Relaxed structures: Zr8Ga4CN3

One point defect at a time was put into Zr8Ga4CN3: Ga vacancy (site 2 of 2); Zr vacancy (site 3 of 4); Ga-on-Zr antisite (site 3 of 4). The perfect cell has 48 atoms. Its lattice was held, and the atoms relaxed.

Zr8Ga4CN3 (P-3m1), relaxed in r2SCAN+SOC:
{"group": "P-3m1", "cell": {"a": 3.287, "c": 27.908}, "sites": [["C", "1a", 0, 0, 0], ["Ga", "2d", "1/3", "2/3", 0.1269], ["Ga", "2d", "1/3", "2/3", 0.6242], ["N", "1b", 0, 0, 0.5], ["N", "2c", 0, 0, 0.2514], ["Zr", "2d", "1/3", "2/3", 0.2967], ["Zr", "2d", "1/3", "2/3", 0.4549], ["Zr", "2d", "1/3", "2/3", 0.7931], ["Zr", "2d", "1/3", "2/3", 0.9543]]}

A neutral Ga vacancy (site 2 of 2) in Zr8Ga4CN3 (P-3m1), 48-atom cell, relaxed in r2SCAN:
{"group": "P31m", "cell": {"a": 5.694, "c": 27.914}, "sites": [["C", "3c", 0, 0.335, 0.9967], ["Ga", "1a", 0, 0, 0.3759], ["Ga", "2b", "1/3", "2/3", 0.3759], ["Ga", "2b", "1/3", "2/3", 0.8728], ["Ga", "3c", 0, 0.6674, 0.1249], ["Ga", "3c", 0, 0.669, 0.626], ["N", "3c", 0, 0.3334, 0.5009], ["N", "3c", 0, 0.3335, 0.2507], ["N", "3c", 0, 0.3381, 0.7516], ["Zr", "1a", 0, 0, 0.0422], ["Zr", "1a", 0, 0, 0.2059], ["Zr", "1a", 0, 0, 0.5462], ["Zr", "1a", 0, 0, 0.7064], ["Zr", "2b", "1/3", "2/3", 0.0433], ["Zr", "2b", "1/3", "2/3", 0.2058], ["Zr", "2b", "1/3", "2/3", 0.5463], ["Zr", "2b", "1/3", "2/3", 0.706], ["Zr", "3c", 0, 0.6603, 0.9518], ["Zr", "3c", 0, 0.6645, 0.7958], ["Zr", "3c", 0, 0.6666, 0.4556], ["Zr", "3c", 0, 0.6666, 0.2961]]}

A neutral Ga vacancy (site 2 of 2) in Zr8Ga4CN3 (P-3m1), 48-atom cell, relaxed in PBEsol:
{"group": "P31m", "cell": {"a": 5.643, "c": 27.789}, "sites": [["C", "3c", 0, 0.335, 0.9969], ["Ga", "1a", 0, 0, 0.3759], ["Ga", "2b", "1/3", "2/3", 0.3759], ["Ga", "2b", "1/3", "2/3", 0.8729], ["Ga", "3c", 0, 0.6676, 0.1249], ["Ga", "3c", 0, 0.6687, 0.626], ["N", "3c", 0, 0.3334, 0.5009], ["N", "3c", 0, 0.3335, 0.2506], ["N", "3c", 0, 0.3374, 0.7515], ["Zr", "1a", 0, 0, 0.0423], ["Zr", "1a", 0, 0, 0.2062], ["Zr", "1a", 0, 0, 0.5458], ["Zr", "1a", 0, 0, 0.7067], ["Zr", "2b", "1/3", "2/3", 0.0432], ["Zr", "2b", "1/3", "2/3", 0.2061], ["Zr", "2b", "1/3", "2/3", 0.5459], ["Zr", "2b", "1/3", "2/3", 0.7063], ["Zr", "3c", 0, 0.6619, 0.9518], ["Zr", "3c", 0, 0.664, 0.7955], ["Zr", "3c", 0, 0.6666, 0.2957], ["Zr", "3c", 0, 0.6666, 0.4559]]}

A neutral Ga vacancy (site 2 of 2) in Zr8Ga4CN3 (P-3m1), 48-atom cell, relaxed in r2SCAN+SOC:
{"group": "P31m", "cell": {"a": 5.694, "c": 27.908}, "sites": [["C", "3c", 0, 0.335, 0.9967], ["Ga", "1a", 0, 0, 0.3758], ["Ga", "2b", "1/3", "2/3", 0.3759], ["Ga", "2b", "1/3", "2/3", 0.8728], ["Ga", "3c", 0, 0.6673, 0.125], ["Ga", "3c", 0, 0.6691, 0.6261], ["N", "3c", 0, 0.3334, 0.5009], ["N", "3c", 0, 0.3335, 0.2506], ["N", "3c", 0, 0.3381, 0.7516], ["Zr", "1a", 0, 0, 0.0423], ["Zr", "1a", 0, 0, 0.2059], ["Zr", "1a", 0, 0, 0.5462], ["Zr", "1a", 0, 0, 0.7064], ["Zr", "2b", "1/3", "2/3", 0.0434], ["Zr", "2b", "1/3", "2/3", 0.2058], ["Zr", "2b", "1/3", "2/3", 0.5463], ["Zr", "2b", "1/3", "2/3", 0.706], ["Zr", "3c", 0, 0.6604, 0.9518], ["Zr", "3c", 0, 0.6645, 0.7958], ["Zr", "3c", 0, 0.6666, 0.4555], ["Zr", "3c", 0, 0.6666, 0.296]]}

A neutral Zr vacancy (site 3 of 4) in Zr8Ga4CN3 (P-3m1), 48-atom cell, relaxed in r2SCAN:
{"group": "P31m", "cell": {"a": 5.694, "c": 27.914}, "sites": [["C", "3c", 0, 0.3333, 0.0002], ["Ga", "1a", 0, 0, 0.3748], ["Ga", "1a", 0, 0, 0.8734], ["Ga", "2b", "1/3", "2/3", 0.3769], ["Ga", "2b", "1/3", "2/3", 0.8733], ["Ga", "3c", 0, 0.6509, 0.6234], ["Ga", "3c", 0, 0.6653, 0.127], ["N", "3c", 0, 0.3327, 0.2516], ["N", "3c", 0, 0.3334, 0.749], ["N", "3c", 0, 0.3546, 0.4984], ["Zr", "1a", 0, 0, 0.0459], ["Zr", "1a", 0, 0, 0.2071], ["Zr", "1a", 0, 0, 0.7034], ["Zr", "2b", "1/3", "2/3", 0.0459], ["Zr", "2b", "1/3", "2/3", 0.2069], ["Zr", "2b", "1/3", "2/3", 0.5424], ["Zr", "2b", "1/3", "2/3", 0.7048], ["Zr", "3c", 0, 0.6658, 0.2965], ["Zr", "3c", 0, 0.6666, 0.9546], ["Zr", "3c", 0, 0.6676, 0.7936], ["Zr", "3c", 0, 0.6817, 0.4558]]}

A neutral Zr vacancy (site 3 of 4) in Zr8Ga4CN3 (P-3m1), 48-atom cell, relaxed in PBEsol:
{"group": "P31m", "cell": {"a": 5.643, "c": 27.789}, "sites": [["C", "3c", 0, 0.3334, 0.0001], ["Ga", "1a", 0, 0, 0.3753], ["Ga", "1a", 0, 0, 0.8732], ["Ga", "2b", "1/3", "2/3", 0.3772], ["Ga", "2b", "1/3", "2/3", 0.8732], ["Ga", "3c", 0, 0.6668, 0.1271], ["Ga", "3c", 0, 0.6739, 0.6226], ["N", "3c", 0, 0.3328, 0.2518], ["N", "3c", 0, 0.3346, 0.7485], ["N", "3c", 0, 0.3513, 0.499], ["Zr", "1a", 0, 0, 0.0457], ["Zr", "1a", 0, 0, 0.2076], ["Zr", "1a", 0, 0, 0.7043], ["Zr", "2b", "1/3", "2/3", 0.0458], ["Zr", "2b", "1/3", "2/3", 0.2074], ["Zr", "2b", "1/3", "2/3", 0.5425], ["Zr", "2b", "1/3", "2/3", 0.704], ["Zr", "3c", 0, 0.6659, 0.2963], ["Zr", "3c", 0, 0.6666, 0.9546], ["Zr", "3c", 0, 0.6668, 0.7929], ["Zr", "3c", 0, 0.6811, 0.4568]]}

A neutral Zr vacancy (site 3 of 4) in Zr8Ga4CN3 (P-3m1), 48-atom cell, relaxed in r2SCAN+SOC:
{"group": "P31m", "cell": {"a": 5.694, "c": 27.908}, "sites": [["C", "3c", 0, 0.3333, 0.0002], ["Ga", "1a", 0, 0, 0.3747], ["Ga", "1a", 0, 0, 0.8735], ["Ga", "2b", "1/3", "2/3", 0.3769], ["Ga", "2b", "1/3", "2/3", 0.8734], ["Ga", "3c", 0, 0.6474, 0.6234], ["Ga", "3c", 0, 0.6653, 0.127], ["N", "3c", 0, 0.3326, 0.2516], ["N", "3c", 0, 0.3332, 0.749], ["N", "3c", 0, 0.3545, 0.4983], ["Zr", "1a", 0, 0, 0.0459], ["Zr", "1a", 0, 0, 0.2071], ["Zr", "1a", 0, 0, 0.7034], ["Zr", "2b", "1/3", "2/3", 0.0459], ["Zr", "2b", "1/3", "2/3", 0.2069], ["Zr", "2b", "1/3", "2/3", 0.5423], ["Zr", "2b", "1/3", "2/3", 0.7049], ["Zr", "3c", 0, 0.6658, 0.2964], ["Zr", "3c", 0, 0.6665, 0.9546], ["Zr", "3c", 0, 0.6677, 0.7936], ["Zr", "3c", 0, 0.6817, 0.4558]]}

A neutral Ga-on-Zr antisite (site 3 of 4) in Zr8Ga4CN3 (P-3m1), 48-atom cell, relaxed in r2SCAN:
{"group": "P31m", "cell": {"a": 5.694, "c": 27.914}, "sites": [["C", "3c", 0, 0.3332, 0.9999], ["Ga", "1a", 0, 0, 0.3725], ["Ga", "1a", 0, 0, 0.5861], ["Ga", "1a", 0, 0, 0.8737], ["Ga", "2b", "1/3", "2/3", 0.3745], ["Ga", "2b", "1/3", "2/3", 0.8736], ["Ga", "3c", 0, 0.5972, 0.6253], ["Ga", "3c", 0, 0.667, 0.1261], ["N", "3c", 0, 0.3305, 0.7499], ["N", "3c", 0, 0.3328, 0.2499], ["N", "3c", 0, 0.3511, 0.4951], ["Zr", "1a", 0, 0, 0.0454], ["Zr", "1a", 0, 0, 0.2056], ["Zr", "1a", 0, 0, 0.7007], ["Zr", "2b", "1/3", "2/3", 0.0455], ["Zr", "2b", "1/3", "2/3", 0.2054], ["Zr", "2b", "1/3", "2/3", 0.5396], ["Zr", "2b", "1/3", "2/3", 0.7055], ["Zr", "3c", 0, 0.6658, 0.2947], ["Zr", "3c", 0, 0.6665, 0.9542], ["Zr", "3c", 0, 0.6683, 0.7941], ["Zr", "3c", 0, 0.681, 0.4533]]}

A neutral Ga-on-Zr antisite (site 3 of 4) in Zr8Ga4CN3 (P-3m1), 48-atom cell, relaxed in PBEsol:
{"group": "P31m", "cell": {"a": 5.643, "c": 27.789}, "sites": [["C", "3c", 0, 0.3333, 0.9999], ["Ga", "1a", 0, 0, 0.3728], ["Ga", "1a", 0, 0, 0.5798], ["Ga", "1a", 0, 0, 0.8736], ["Ga", "2b", "1/3", "2/3", 0.3748], ["Ga", "2b", "1/3", "2/3", 0.8736], ["Ga", "3c", 0, 0.6056, 0.6254], ["Ga", "3c", 0, 0.6668, 0.1261], ["N", "3c", 0, 0.3312, 0.7497], ["N", "3c", 0, 0.3328, 0.2501], ["N", "3c", 0, 0.348, 0.4956], ["Zr", "1a", 0, 0, 0.0454], ["Zr", "1a", 0, 0, 0.206], ["Zr", "1a", 0, 0, 0.7019], ["Zr", "2b", "1/3", "2/3", 0.0454], ["Zr", "2b", "1/3", "2/3", 0.2059], ["Zr", "2b", "1/3", "2/3", 0.5397], ["Zr", "2b", "1/3", "2/3", 0.7055], ["Zr", "3c", 0, 0.6659, 0.2946], ["Zr", "3c", 0, 0.6665, 0.9544], ["Zr", "3c", 0, 0.6678, 0.7938], ["Zr", "3c", 0, 0.6802, 0.4538]]}

A neutral Ga-on-Zr antisite (site 3 of 4) in Zr8Ga4CN3 (P-3m1), 48-atom cell, relaxed in r2SCAN+SOC:
{"group": "P31m", "cell": {"a": 5.694, "c": 27.908}, "sites": [["C", "3c", 0, 0.3332, 0.9999], ["Ga", "1a", 0, 0, 0.3725], ["Ga", "1a", 0, 0, 0.5862], ["Ga", "1a", 0, 0, 0.8737], ["Ga", "2b", "1/3", "2/3", 0.3745], ["Ga", "2b", "1/3", "2/3", 0.8736], ["Ga", "3c", 0, 0.5972, 0.6252], ["Ga", "3c", 0, 0.667, 0.1261], ["N", "3c", 0, 0.3305, 0.75], ["N", "3c", 0, 0.3328, 0.2499], ["N", "3c", 0, 0.3511, 0.4951], ["Zr", "1a", 0, 0, 0.0454], ["Zr", "1a", 0, 0, 0.2056], ["Zr", "1a", 0, 0, 0.7007], ["Zr", "2b", "1/3", "2/3", 0.0455], ["Zr", "2b", "1/3", "2/3", 0.2054], ["Zr", "2b", "1/3", "2/3", 0.5396], ["Zr", "2b", "1/3", "2/3", 0.7055], ["Zr", "3c", 0, 0.6658, 0.2947], ["Zr", "3c", 0, 0.6665, 0.9542], ["Zr", "3c", 0, 0.6683, 0.7941], ["Zr", "3c", 0, 0.681, 0.4533]]}
